Relaxed structures: P21/c Ca3WO6(10-1) on P42/mnm SnO2(100)

1 cell of Ca3WO6(10-1) on 3 of SnO2(100), with [010] along [01-1]; the film is strained by +1.7% and −3.0% in the plane and +0.8% along its normal. The learned potential PET-MAD placed the film on the substrate, for up to three pairs of terminations. DFT then relaxed up to 6 Å on each side of the interface, with the rest of the substrate held and the rest of the film rigid, and the same atoms of each slab alone.

The interface (21 Ca, 90 O, 24 Sn and 7 W atoms), relaxed in r2SCAN+rVV10:
142
Lattice="3.2048 4.7519 0 -6.4097 4.7519 0 0 0 51.2" pbc="T T F"
O -0.001 1.725 6.526
O -3.206 6.477 6.526
O -0.001 6.477 6.526
Sn -1.603 2.321 7.56
Sn -4.808 7.073 7.56
Sn -1.603 7.073 7.56
O -3.205 3.425 8.419
O 0 3.425 8.419
O -3.205 8.177 8.419
O -4.809 5.725 9.077
O -1.604 5.725 9.077
O 1.601 5.725 9.077
Sn -0.001 0.005 9.962
Sn -3.206 4.757 9.962
Sn -0.001 4.757 9.962
O -4.809 3.822 10.869
O -1.604 3.822 10.869
O 1.601 3.822 10.869
O 0 1.451 11.421
O -3.205 6.203 11.421
O 0 6.203 11.421
Sn -1.602 2.376 12.334
Sn 1.602 2.376 12.334
Sn -1.602 7.128 12.334
O -3.205 3.299 13.257
O 0 3.3 13.257
O -3.205 8.052 13.257
O -4.807 5.676 13.786
O -1.602 5.676 13.786
O 1.602 5.676 13.786
Sn 0 0 14.71
Sn -3.205 4.752 14.71
Sn 0 4.752 14.71
O -4.807 3.828 15.633
O -1.602 3.828 15.633
O 1.602 3.828 15.633
O 0 1.452 16.162
O -3.205 6.204 16.162
O 0 6.204 16.162
Sn -1.602 2.376 17.085
Sn 1.602 2.376 17.085
Sn -1.602 7.128 17.085
O -3.205 3.299 18.009
O 0 3.3 18.009
O -3.205 8.052 18.009
O -4.807 5.676 18.538
O -1.602 5.676 18.538
O 1.602 5.676 18.538
Sn 0 0 19.462
Sn -3.205 4.752 19.462
Sn 0 4.752 19.462
O 1.602 3.804 20.341
O -4.815 3.816 20.365
O -1.593 3.84 20.393
O -0.034 1.43 20.949
O -3.2 6.173 20.927
O 0.032 6.21 20.917
Sn 1.586 2.365 21.78
Sn -1.577 7.094 21.815
Sn -1.609 2.443 21.9
O -3.257 3.408 22.691
O 0.059 3.354 22.745
O -3.21 8.039 22.667
O 1.572 5.729 23.321
O -4.816 5.806 23.353
O -1.556 5.791 23.399
Sn -3.197 9.463 24.026
Sn -0.02 4.708 24.321
Sn -3.19 4.764 24.262
O -1.627 3.592 24.898
O -4.928 4.01 25.199
O 1.78 4.18 25.317
O -3.068 5.73 25.993
O -0.117 5.525 26.258
Ca -1.743 7.187 26.864
Ca -1.788 3.879 27.118
Ca -4.953 5.73 27.123
O 0.405 3.04 27.168
W 1.294 4.664 27.396
O -3.377 8.865 27.659
O -1.688 1.682 28.002
O -3.759 3.805 28.331
O -1.999 5.773 28.812
O 0.756 4.408 29.157
O -4.601 6.203 29.32
Ca -0.175 2.46 29.76
W -3.32 4.879 29.88
Ca -0.07 6.421 29.857
Ca -3.579 8.227 30.063
O -2.029 3.594 30.474
O -4.651 3.849 30.829
O -0.696 0.75 31.155
O -3.051 5.949 31.449
O 1.05 3.252 31.744
O -0.109 5.696 32.016
Ca -5.062 5.79 32.571
W 1.507 4.889 32.664
Ca -1.697 7.263 32.663
Ca -1.535 3.982 32.754
O -3.284 8.83 33.307
O -1.243 1.772 33.587
O -3.549 3.827 33.874
O 0.587 4.304 34.238
O -1.943 5.872 34.505
O -4.588 6.204 34.803
Ca -0.11 2.524 35.446
W -3.315 4.899 35.441
Ca 0.126 6.319 35.363
Ca -3.55 8.23 35.524
O -2.039 3.596 36.084
O -4.683 3.919 36.377
O -0.799 0.741 36.653
O -3.078 5.969 37.009
O 1.023 3.272 37.304
O -0.137 5.716 37.576
Ca -5.09 5.811 38.131
W 1.48 4.909 38.224
Ca -1.725 7.284 38.223
Ca -1.563 4.003 38.314
O -3.311 8.85 38.867
O -1.27 1.792 39.147
O -3.576 3.847 39.434
O 0.528 4.305 39.759
O -1.919 5.837 39.98
O -4.57 6.254 40.326
Ca 0.126 6.367 40.754
Ca -0.096 2.525 41.008
W -3.308 4.962 41.033
Ca -3.449 8.193 41.047
O -2.114 3.576 41.69
O -4.702 4.173 42.041
O 2.104 5.453 41.997
O -2.849 6.216 42.393
O 0.86 3.339 42.849
W 1.684 4.907 43.702
Ca -1.468 3.756 43.927
Ca -4.616 6.123 43.983
Ca -1.512 7.534 44.013
O 0.008 5.547 44.135
O -0.602 1.544 44.476
O -3.647 8.382 44.495
O -3.428 4.365 44.667

The strained slab of P21/c Ca3WO6(10-1) alone (21 Ca, 42 O and 7 W atoms), relaxed in r2SCAN+rVV10:
70
Lattice="3.2048 4.7519 0 -6.4097 4.7519 0 0 0 32" pbc="T T F"
O -3.186 5.473 6.792
O 0.399 3.542 6.976
O 0.238 6.212 6.965
O -3.413 9.04 7.305
Ca -1.901 7.052 7.429
Ca -1.999 3.718 7.473
Ca -5.149 6.086 7.498
W 1.319 4.929 7.746
O -1.054 1.739 8.604
O -3.782 3.61 9.06
O 0.9 4.379 9.447
O -1.889 5.627 9.395
O -4.48 6.27 9.746
Ca -0.098 2.565 10.439
W -3.3 4.872 10.409
Ca 0.057 6.389 10.39
Ca -3.526 8.232 10.688
O -2.043 3.578 11.12
O -4.693 4.011 11.469
O -0.726 0.781 11.678
O -3.03 5.99 12.004
O 1.07 3.294 12.299
O -0.089 5.737 12.571
Ca -5.042 5.832 13.126
W 1.528 4.93 13.219
Ca -1.677 7.305 13.218
Ca -1.515 4.024 13.309
O -3.264 8.871 13.862
O -1.222 1.813 14.142
O -3.529 3.868 14.429
O 0.607 4.346 14.793
O -1.923 5.913 15.06
O -4.568 6.245 15.358
Ca 0.146 6.36 15.918
Ca -0.09 2.565 16.001
W -3.295 4.94 15.997
Ca -3.53 8.272 16.079
O -2.019 3.638 16.639
O -4.663 3.961 16.932
O -0.778 0.783 17.208
O -3.058 6.011 17.564
O 1.043 3.314 17.859
O -0.116 5.757 18.131
Ca -5.069 5.852 18.686
W 1.5 4.95 18.779
Ca -1.704 7.325 18.778
Ca -1.542 4.044 18.869
O -3.291 8.891 19.422
O -1.25 1.834 19.702
O -3.556 3.888 19.989
O 0.548 4.347 20.314
O -1.899 5.879 20.535
O -4.55 6.295 20.881
Ca 0.146 6.409 21.309
Ca -0.076 2.566 21.563
W -3.288 5.003 21.588
Ca -3.429 8.235 21.602
O -2.094 3.618 22.244
O -4.682 4.215 22.596
O 2.124 5.495 22.552
O -2.829 6.258 22.948
O 0.881 3.381 23.404
W 1.704 4.949 24.256
Ca -1.448 3.797 24.482
Ca -4.596 6.165 24.539
Ca -1.492 7.576 24.568
O 0.028 5.588 24.69
O -0.582 1.586 25.031
O -3.627 8.423 25.05
O -3.408 4.407 25.222

The interface (21 Ca, 90 O, 24 Sn and 7 W atoms), relaxed in r2SCAN+rVV10:
142
Lattice="3.2048 4.7519 0 -6.4097 4.7519 0 0 0 53.76" pbc="T T F"
O -0.001 1.725 7.434
O -3.206 6.477 7.434
O -0.001 6.477 7.434
Sn -1.603 2.321 8.468
Sn -4.808 7.073 8.468
Sn -1.603 7.073 8.468
O -3.205 3.425 9.328
O 0 3.425 9.328
O -3.205 8.177 9.328
O -4.809 5.725 9.985
O -1.604 5.725 9.985
O 1.601 5.725 9.985
Sn -0.001 0.005 10.87
Sn -3.206 4.757 10.87
Sn -0.001 4.757 10.87
O -4.809 3.822 11.778
O -1.604 3.822 11.778
O 1.601 3.822 11.778
O 0 1.451 12.329
O -3.205 6.203 12.329
O 0 6.203 12.329
Sn -1.602 2.376 13.242
Sn 1.602 2.376 13.242
Sn -1.602 7.128 13.242
O -3.205 3.299 14.166
O 0 3.3 14.166
O -3.205 8.052 14.166
O -4.807 5.676 14.694
O -1.602 5.676 14.694
O 1.602 5.676 14.694
Sn 0 0 15.618
Sn -3.205 4.752 15.618
Sn 0 4.752 15.618
O -4.807 3.828 16.542
O -1.602 3.828 16.542
O 1.602 3.828 16.542
O 0 1.452 17.07
O -3.205 6.204 17.07
O 0 6.204 17.07
Sn -1.602 2.376 17.994
Sn 1.602 2.376 17.994
Sn -1.602 7.128 17.994
O -3.205 3.299 18.918
O 0 3.3 18.918
O -3.205 8.052 18.918
O -4.807 5.676 19.447
O -1.602 5.676 19.447
O 1.602 5.676 19.447
Sn 0 0 20.37
Sn -3.205 4.752 20.37
Sn 0 4.752 20.37
O -1.607 3.801 21.245
O -4.804 3.846 21.306
O 1.603 3.814 21.273
O 0.01 1.434 21.809
O -3.162 6.204 21.845
O -0.054 6.175 21.867
Sn -1.623 2.366 22.684
Sn -4.785 7.081 22.72
Sn -1.611 7.209 22.819
O 0.008 3.291 23.544
O -3.161 3.375 23.639
O -3.272 8.122 23.658
O 1.615 5.761 24.174
O -4.781 5.747 24.3
O -1.644 5.807 24.334
Sn -0.031 4.707 24.903
Sn -0.001 0.011 25.192
Sn -3.243 4.704 25.27
O -1.627 8.332 25.863
O -1.512 3.876 26.026
O 1.404 4.291 26.177
O 0.385 1.101 26.869
O -3.284 5.49 27.267
Ca -1.835 7.299 27.806
O -3.977 7.795 28.123
Ca -1.745 3.699 28.231
Ca 1.764 5.189 28.227
W -4.866 6.221 28.383
O -0.106 2.246 28.953
O -5.037 4.435 29.078
O 0.127 6.816 29.085
O -1.48 4.931 30.042
O -4.262 6.474 30.179
O 1.224 4.728 30.401
Ca -3.269 8.354 30.827
W -0.134 5.973 30.894
Ca -3.509 4.53 30.965
Ca 0.162 2.694 31.157
O -1.406 7.268 31.494
O -2.042 2.354 31.758
O -5.911 5.367 32.229
O -0.355 4.947 32.506
O -4.456 7.644 32.801
O -3.297 5.201 33.073
Ca 1.656 5.106 33.628
Ca -1.709 3.633 33.72
W -4.913 6.008 33.721
Ca -1.871 6.914 33.811
O -0.122 2.067 34.364
O -5.368 4.372 34.644
O -3.062 2.318 34.931
O -3.992 6.592 35.295
O -1.463 5.024 35.562
O 1.183 4.693 35.861
Ca -3.532 4.578 36.42
W -0.091 5.998 36.499
Ca -3.296 8.372 36.503
Ca 0.144 2.666 36.581
O -1.367 7.3 37.141
O -1.928 2.225 37.434
O -5.812 5.403 37.71
O -0.328 4.927 38.066
O -4.429 7.624 38.361
O -3.269 5.18 38.633
Ca 1.684 5.086 39.188
Ca -1.681 3.613 39.28
W -4.886 5.987 39.281
Ca -1.843 6.894 39.371
O -0.095 2.046 39.924
O -5.341 4.352 40.204
O -3.034 2.297 40.491
O -3.949 6.586 40.817
O -1.444 5.017 41.214
O 1.169 4.693 41.515
Ca -3.284 8.388 41.977
Ca -3.589 4.671 42.105
W -0.093 6.037 42.074
Ca 0.246 2.533 42.156
O -1.378 7.333 42.643
O -1.897 2.319 42.947
O -5.736 5.336 43.204
O -4.342 7.543 43.819
O -0.279 5.177 43.85
O -3.263 5.069 44.318
Ca 1.927 4.952 44.514
Ca -1.608 3.66 44.696
Ca -2.168 7.12 44.759
W -4.919 5.975 45.043
O -0.158 2.099 45.35
O -5.586 4.407 45.689
O -3.87 6.628 46.312

The strained slab of P21/c Ca3WO6(10-1) alone (21 Ca, 42 O and 7 W atoms), relaxed in r2SCAN+rVV10:
70
Lattice="3.2048 4.7519 0 -6.4097 4.7519 0 0 0 33.6" pbc="T T F"
O -5.942 5.388 6.989
O -4.227 7.598 7.621
O -3.256 5.138 7.981
W -4.894 6.031 8.266
Ca 1.972 4.893 8.533
Ca -1.782 3.589 8.595
Ca -2.128 7.049 8.786
O -0.142 2.18 8.996
O 0.085 6.824 9.443
O -5.486 4.456 9.485
O -4.081 6.665 10.107
O -1.505 4.924 10.354
O 1.185 4.672 10.656
Ca -3.652 4.714 11.139
Ca 0.185 2.584 11.204
W -0.103 5.961 11.223
Ca -3.325 8.364 11.323
O -1.368 7.304 11.778
O -1.96 2.233 12.089
O -5.864 5.413 12.482
O -0.368 4.95 12.806
O 1.941 2.895 13.101
O -3.309 5.204 13.373
Ca 1.643 5.109 13.927
Ca -1.721 3.636 14.019
W -4.926 6.011 14.02
Ca -1.883 6.917 14.111
O -0.135 2.07 14.664
O -5.381 4.375 14.943
O -3.075 2.32 15.23
O -4.005 6.595 15.595
O -1.476 5.027 15.862
O 1.17 4.696 16.16
Ca -3.545 4.58 16.719
W -0.104 6.001 16.798
Ca -3.308 8.375 16.802
Ca 0.131 2.669 16.88
O -1.38 7.303 17.44
O -1.941 2.228 17.734
O -5.825 5.406 18.01
O -0.341 4.93 18.366
O -4.442 7.627 18.66
O -3.282 5.183 18.933
Ca 1.671 5.089 19.487
Ca -1.694 3.616 19.579
W -4.899 5.99 19.58
Ca -1.856 6.897 19.671
O -0.108 2.049 20.224
O -5.354 4.355 20.503
O -3.047 2.3 20.79
O -3.962 6.588 21.116
O -1.457 5.02 21.513
O 1.156 4.696 21.814
Ca -3.297 8.391 22.276
Ca -3.602 4.674 22.404
W -0.106 6.04 22.373
Ca 0.233 2.536 22.455
O -1.391 7.336 22.943
O -1.91 2.322 23.246
O -5.749 5.339 23.504
O -0.292 5.18 24.15
O -4.354 7.545 24.118
O -3.276 5.072 24.617
Ca 1.915 4.955 24.813
Ca -1.62 3.663 24.995
Ca -2.181 7.123 25.059
W -4.932 5.978 25.342
O -0.171 2.102 25.649
O -5.599 4.41 25.988
O -3.883 6.631 26.611
